Relaxed structures: Pnma NiGe(001) on P4/nmm BiOF(001)

3 cells of NiGe(001) on 4 of BiOF(001), with [100] along [110]; the film is strained by +2.6% and −0.8% in the plane and −1.0% along its normal. The learned potential PET-MAD placed the film on the substrate, for up to three pairs of terminations. DFT then relaxed up to 6 Å on each side of the interface, with the rest of the substrate held and the rest of the film rigid, and the same atoms of each slab alone.

The interface (24 Bi, 24 F, 24 Ge, 24 Ni and 24 O atoms), relaxed in r2SCAN+rVV10:
120
Lattice="3.7289 3.7289 0 -7.4578 7.4578 0 0 0 43.2" pbc="T T F"
F -1.728 3.902 7.245
F 2.001 3.902 7.245
F -5.457 7.631 7.245
F -1.728 7.631 7.245
Bi -0.102 1.746 8.069
Bi -3.831 5.475 8.069
Bi -0.102 5.475 8.069
Bi -3.831 9.204 8.069
O 1.844 1.847 9.377
O -0.016 3.707 9.376
O -1.885 5.576 9.377
O 1.844 5.576 9.377
O -3.744 7.436 9.376
O -0.016 7.436 9.376
O -1.885 9.305 9.377
O -3.744 11.164 9.376
Bi -1.91 3.669 10.665
Bi 1.819 3.669 10.665
Bi -5.639 7.398 10.665
Bi -1.91 7.398 10.665
F 0.049 1.938 11.538
F -3.68 5.666 11.538
F 0.049 5.666 11.538
F -3.68 9.395 11.538
F -1.864 3.729 13.418
F 1.864 3.729 13.418
F -5.593 7.458 13.418
F -1.864 7.458 13.418
Bi 0 1.864 14.268
Bi -3.729 5.593 14.268
Bi 0 5.593 14.268
Bi -3.729 9.322 14.268
O 0 0 15.565
O -1.864 1.864 15.565
O 1.864 1.864 15.565
O -3.729 3.729 15.565
O 0 3.729 15.565
O -5.593 5.593 15.565
O -1.864 5.593 15.565
O -3.729 7.458 15.565
Bi -1.864 3.729 16.863
Bi 1.864 3.729 16.863
Bi -5.593 7.458 16.863
Bi -1.864 7.458 16.863
F 0 1.864 17.712
F -3.729 5.593 17.712
F 0 5.593 17.712
F -3.729 9.322 17.712
F 1.861 3.515 19.59
F -1.92 3.885 19.568
F -1.886 7.445 19.595
F -5.618 7.533 19.638
Bi -0.103 5.614 20.422
Bi 0.038 1.849 20.452
Bi -3.735 5.612 20.461
Bi -3.788 9.313 20.488
O 1.813 5.578 21.63
O -0.039 3.73 21.7
O -3.755 3.76 21.703
O 1.827 1.845 21.806
O 3.683 3.695 21.79
O -1.894 5.629 21.757
O -3.743 7.477 21.83
O -1.872 9.324 21.77
Bi -1.885 3.632 23.008
Bi -1.871 7.49 23.04
Bi 1.787 3.841 23.05
Bi -5.66 7.455 23.076
F -0.372 1.824 23.715
F 0.245 5.686 23.765
F -3.763 5.731 24.038
F -3.363 9.167 24.143
Ge -5.88 8.962 25.92
Ge -0.859 3.936 26.038
Ge -3.493 6.243 25.993
Ni -3.462 8.61 26.337
Ni -1.196 6.302 26.527
Ni 1.396 3.722 26.573
Ni -5.427 6.975 27.028
Ni -2.849 4.349 27.135
Ni -0.421 1.892 27.152
Ge 0.916 5.774 27.513
Ge -1.464 8.372 27.509
Ge -3.994 10.685 27.468
Ge -4.188 8.095 28.608
Ge 0.756 3.073 28.741
Ge -1.715 5.569 28.73
Ni -6.572 8.16 29.221
Ni -1.611 3.195 29.252
Ni -4.084 5.726 29.267
Ni -2.214 7.596 29.836
Ni 0.289 5.094 29.883
Ni -4.676 10.051 29.852
Ge -1.065 1.234 30.464
Ge -3.572 3.745 30.47
Ge -6.047 6.225 30.478
Ge -0.879 3.931 31.513
Ge -3.365 6.417 31.513
Ge -5.851 8.903 31.513
Ni 1.482 3.806 32.113
Ni -1.004 6.292 32.113
Ni -3.49 8.777 32.113
Ni -0.364 1.96 32.753
Ni -2.85 4.446 32.753
Ni -5.336 6.932 32.753
Ge 1.014 5.824 33.27
Ge -1.472 8.31 33.27
Ge -3.958 10.796 33.27
Ge 0.788 3.111 34.447
Ge -1.698 5.597 34.447
Ge -4.184 8.083 34.447
Ni -1.549 3.259 34.928
Ni -4.035 5.745 34.928
Ni -6.521 8.231 34.928
Ni 0.368 5.177 35.472
Ni -2.118 7.663 35.472
Ni -4.604 10.149 35.472
Ge -1.079 1.24 35.989
Ge -3.565 3.726 35.989
Ge -6.051 6.212 35.989

The strained slab of Pnma NiGe(001) alone (24 Ge and 24 Ni atoms), relaxed in r2SCAN+rVV10:
48
Lattice="3.7289 3.7289 0 -7.4578 7.4578 0 0 0 23.04" pbc="T T F"
Ge -3.436 6.391 6.45
Ge -0.956 3.9 6.452
Ge -5.926 8.872 6.453
Ni 1.351 3.721 7.062
Ni -1.133 6.204 7.061
Ni -3.623 8.694 7.061
Ni -0.439 1.93 7.602
Ni -2.928 4.418 7.601
Ni -5.409 6.899 7.601
Ge 0.942 5.797 8.033
Ge -1.547 8.28 8.033
Ge -4.03 10.769 8.033
Ge 0.715 3.085 9.232
Ge -1.772 5.571 9.231
Ge -4.257 8.056 9.231
Ni -1.647 3.21 9.774
Ni -4.133 5.694 9.774
Ni -6.618 8.181 9.774
Ni 0.238 5.094 10.397
Ni -2.248 7.58 10.397
Ni -4.734 10.066 10.397
Ge -1.125 1.245 10.993
Ge -3.611 3.731 10.993
Ge -6.097 6.216 10.993
Ge -0.929 3.928 12.041
Ge -3.415 6.414 12.041
Ge -5.901 8.9 12.041
Ni 1.432 3.803 12.641
Ni -1.054 6.289 12.641
Ni -3.539 8.774 12.641
Ni -0.414 1.957 13.281
Ni -2.9 4.443 13.281
Ni -5.386 6.929 13.281
Ge 0.964 5.821 13.797
Ge -1.522 8.307 13.797
Ge -4.008 10.793 13.797
Ge 0.738 3.108 14.975
Ge -1.748 5.594 14.975
Ge -4.234 8.08 14.975
Ni -1.599 3.256 15.456
Ni -4.085 5.742 15.456
Ni -6.57 8.228 15.456
Ni 0.318 5.174 15.999
Ni -2.168 7.66 15.999
Ni -4.654 10.146 15.999
Ge -1.129 1.238 16.517
Ge -3.615 3.723 16.517
Ge -6.101 6.209 16.517
